FrLiMgTeSe (C2221)

This crystal was modelled from FrLiHgSe2 (I-4m2; itself a constructed crystal) by replacing 50% of the Se by Te in an ordered pattern, then replacing Hg by Mg.

Structure relaxed by r2SCAN in our DFT code. Relaxed separately: PBEsol (our DFT code) and r2SCAN+SOC (our DFT code).

Computing times, on virtual CPUs of a shared AMD EPYC server
Method | k-points | One run
r2SCAN (our DFT code) | 4×4×4 | 77 s on 1 CPU
PBEsol (our DFT code) | 4×4×4 | 53 s on 1 CPU
r2SCAN+SOC (our DFT code) | 4×4×4 | 1.9 min on 2 CPUs
HLE17 (VASP) | 4×4×4 | not given
HSE06 (our DFT code) | 2×2×2 | 53 s on 1 CPU
DSH (VASP) | 2×2×2 | not given
One run is the wall time to compute the 10-atom cell from scratch, at fixed geometry with those k-points, plus any analysis of its bands, orbitals and charges, which differs between methods. One run of DSH (VASP) leaves out the run for its permittivity.

The crystal is orthorhombic (C2221). Its primitive cell in POSCAR format:
FrLiMgTeSe
1.0
-4.5326 4.5326 0
-4.5516 -4.5516 0
2.2758 2.2758 7.7789
Li Te Se Mg Fr
2 2 2 2 2
Direct
0.75 0.9897 0.5
0.25 0.5103 0.5
0 0.3519 0.7039
0.5 0.1481 0.2961
0.5 0.8377 0.6755
0 0.6623 0.3245
0.75 0.515 0.5
0.25 0.985 0.5
0 0.0008 0.0016
0.5 0.4992 0.9984

At 0 K, r2SCAN finds no imaginary vibration at the zone centre.

Property | Method and value
Band gap (eV) | r2SCAN gives 2.98, PBEsol gives 2.33, r2SCAN+SOC gives 2.82
Formation energy (eV/atom) | r2SCAN gives −1.368, PBEsol gives −1.150, r2SCAN+SOC gives −1.365
Volume per atom (Å³) | r2SCAN gives 32.10, PBEsol gives 30.70, r2SCAN+SOC gives 32.03
Mean static permittivity | r2SCAN gives 8.4, PBEsol gives 9.3
Bulk modulus (GPa) | PBEsol gives 21
Harmonic-mean electron mass (m_e) | r2SCAN gives 0.220, PBEsol gives 0.188, r2SCAN+SOC gives 0.219

In r2SCAN the gap is nearly direct; the valence edge is mainly Te p and Se p; the conduction edge is mainly Fr s and Mg s. The hybrid DSH in the program VASP disagrees on the band gap, giving 4.03 eV.